Relaxed surfaces of MgPt2Ga2 (P-3m1)

Miller indices refer to the conventional cell with roughly a = 4.3 Å, c = 5.1 Å. A slab's termination, or an adsorbate's site, needn't be the most stable one. Unless it was free, the lattice is the bulk crystal's, which may come from another functional.

A (01-11) slab (6 Ga, 3 Mg and 6 Pt atoms), relaxed in RPBE:
15
Lattice="4.4555 0 0 -2.2278 6.4785 0 0 0 22.535" pbc="T T F"
Ga 2.228 3.82 7.558
Mg 0 0.244 7.845
Pt 0 5.1 7.885
Pt 2.228 1.572 8.683
Ga 0 2.955 9.255
Ga 0 5.88 10.304
Pt 0 0.759 10.732
Mg 2.228 2.298 11.267
Pt 0 3.838 11.803
Ga 2.228 5.195 12.231
Ga 0 1.641 13.28
Pt 2.228 3.024 13.852
Pt 2.228 5.974 14.65
Mg 0 4.352 14.69
Ga 2.228 0.776 14.977

A (01-11) slab with H added as an adsorbate (12 Ga, 1 H, 6 Mg and 12 Pt atoms), relaxed in RPBE with the first 18 atoms held:
31
Lattice="2.2278 6.4785 0 -8.911 0 0 0 0 22.535" pbc="T T F"
Ga -6.683 3.82 6.308
Ga -2.228 3.82 6.308
Mg -4.456 0.244 6.595
Mg 0 0.244 6.595
Pt -4.456 5.1 6.635
Pt 0 5.1 6.635
Pt -6.683 1.572 7.433
Pt -2.228 1.572 7.433
Ga -4.456 2.955 8.005
Ga 0 2.955 8.005
Ga -4.456 5.88 9.054
Ga 0 5.88 9.054
Pt -4.456 0.759 9.482
Pt 0 0.759 9.482
Mg -6.683 2.298 10.017
Mg -2.228 2.298 10.017
Pt -4.456 3.838 10.553
Pt 0 3.838 10.553
Ga -6.686 5.192 10.953
Ga -2.231 5.21 10.98
Ga -4.464 1.672 12.027
Ga 0.002 1.643 12.06
Pt -2.241 3.049 12.568
Pt -6.684 3.038 12.664
Mg -4.421 4.384 13.393
Mg -0.051 4.384 13.374
Pt -6.701 5.942 13.41
Pt -2.228 6.014 13.397
Ga -6.705 0.759 13.669
Ga -2.22 0.803 13.679
H -6.699 4.223 14.063
